Relaxed surfaces of Te2SeO7 (Pmn21)

Miller indices refer to the conventional cell with roughly a = 8.7 Å, b = 7.4 Å, c = 4.8 Å. A slab's termination, or an adsorbate's site, needn't be the most stable one. Unless it was free, the lattice is the bulk crystal's, which may come from another functional.

A (010) slab (28 O, 4 Se and 8 Te atoms), relaxed in r2SCAN:
40
Lattice="4.858 0 0 0 8.6497 0 0 0 31.5325" pbc="T T F"
O 1.996 0 7.282
Se 2.682 0 8.711
O 3.644 1.347 8.982
O 3.644 7.303 8.982
O 1.558 0 9.981
Te 0.007 1.733 10.76
Te 0.007 6.917 10.76
O 4.246 0 11.351
O 3.282 2.525 11.461
O 3.282 6.124 11.461
O 0.843 1.826 12.586
O 0.843 6.824 12.586
O 1.826 4.325 12.772
Te 2.443 2.559 13.289
Te 2.443 6.091 13.289
O 3.981 4.325 14.264
O 2.198 0 14.607
O 1.251 2.961 15.163
O 1.251 5.688 15.163
Se 0.327 4.325 15.402
Se 2.756 0 16.131
O 3.68 1.363 16.369
O 3.68 7.286 16.369
O 4.627 4.325 16.925
O 1.552 0 17.269
Te 0.014 1.766 18.243
Te 0.014 6.884 18.243
O 4.255 0 18.761
O 3.272 2.499 18.946
O 3.272 6.151 18.946
O 0.853 1.8 20.072
O 0.853 6.85 20.072
O 1.817 4.325 20.181
Te 2.436 2.592 20.772
Te 2.436 6.057 20.772
O 3.987 4.325 21.552
O 1.215 2.978 22.55
O 1.215 5.671 22.55
Se 0.253 4.325 22.822
O 4.424 4.325 24.25

A (120) slab (42 O, 6 Se and 12 Te atoms), relaxed in r2SCAN:
60
Lattice="4.858 0 0 0 18.8378 0 0 0 28.4102" pbc="T T F"
O 2.013 17.103 7.059
O 3.643 0.161 8.156
Se 2.695 17.646 8.384
O 3.665 16.482 9.122
O 0.469 6.499 9.524
O 1.565 18.081 9.571
Te 0.033 1.178 9.707
O 3.308 2.168 10.053
Te 1.985 6.267 10.412
O 1.75 4.278 10.566
O 4.253 18.584 10.848
O 2.154 8.811 10.851
Te 0.014 16.758 10.89
O 0.882 1.85 11.378
Te 2.435 2.913 11.701
O 3.738 10.801 11.789
O 3.296 16.267 11.857
O 3.909 4.988 12.096
Se 2.806 9.476 12.172
O 1.289 6.473 12.341
O 0.859 17.313 12.654
O 3.735 8.364 12.981
Se 0.294 5.3 13.101
O 1.638 10.011 13.242
O 1.207 3.938 13.34
Te 0.154 11.918 13.283
O 3.458 13.004 13.544
Te 2.483 16.979 13.547
O 2.324 0.973 13.881
O 1.915 15.127 13.863
O 4.753 5.95 14.53
O 4.344 10.634 14.547
Te 0.054 8.782 14.863
O 1.029 12.757 14.866
O 3.636 2.985 15.07
Te 2.582 13.842 15.127
O 4.067 15.75 15.168
Se 2.723 1.623 15.31
O 1.306 17.397 15.43
O 3.288 8.447 15.756
O 3.718 0.449 16.069
Se 0.378 16.284 16.238
O 1.48 1.935 16.314
O 0.867 9.494 16.553
O 1.309 14.959 16.621
Te 0.006 4.01 16.709
O 3.311 5.073 17.033
Te 2.443 9.003 17.52
O 1.824 7.176 17.562
O 4.583 16.949 17.559
O 4.179 2.645 17.844
Te 4.414 0.656 17.998
O 0.879 4.755 18.357
Te 2.462 5.745 18.704
O 3.994 7.68 18.839
O 2.898 0.423 18.886
O 1.236 9.279 19.288
Se 0.266 8.115 20.026
O 1.214 6.762 20.254
O 4.442 8.658 21.351

A (110) slab (28 O, 4 Se and 8 Te atoms), relaxed in r2SCAN:
40
Lattice="4.858 0 0 0 11.4197 0 0 0 25.0638" pbc="T T F"
O 0.509 0.514 7.08
O 2.118 3.11 7.58
O 3.669 5.332 7.831
Te 2.022 0.605 7.997
Se 2.758 4.19 8.608
O 1.807 10.164 8.762
O 3.366 7.987 8.921
Te 0.073 6.914 8.974
O 1.576 5.004 9.459
O 3.7 3.37 9.714
O 1.313 1.381 9.769
O 3.953 11.292 10.005
O 0.943 8.102 10.292
Te 2.495 9.226 10.258
O 4.259 5.985 10.516
Se 0.335 0.491 10.864
Te 0.01 4.326 11.343
O 1.263 10.697 11.506
O 4.784 1.557 12.011
O 3.253 4.278 12.327
O 0.824 5.549 12.737
O 2.355 8.271 13.052
O 3.692 10.55 13.558
Te 2.439 5.501 13.721
Se 2.764 9.336 14.2
O 1.83 3.842 14.548
Te 0.066 0.601 14.806
O 3.372 1.726 14.772
O 1.524 9.955 15.059
O 1.271 6.457 15.35
O 3.742 8.447 15.295
O 4.005 4.823 15.605
O 0.937 1.84 16.143
Te 2.502 2.914 16.09
O 4.236 11.084 16.302
Se 0.329 5.638 16.456
Te 4.451 9.223 17.066
O 1.24 4.495 17.232
O 4.547 6.718 17.483
O 2.938 9.314 17.984
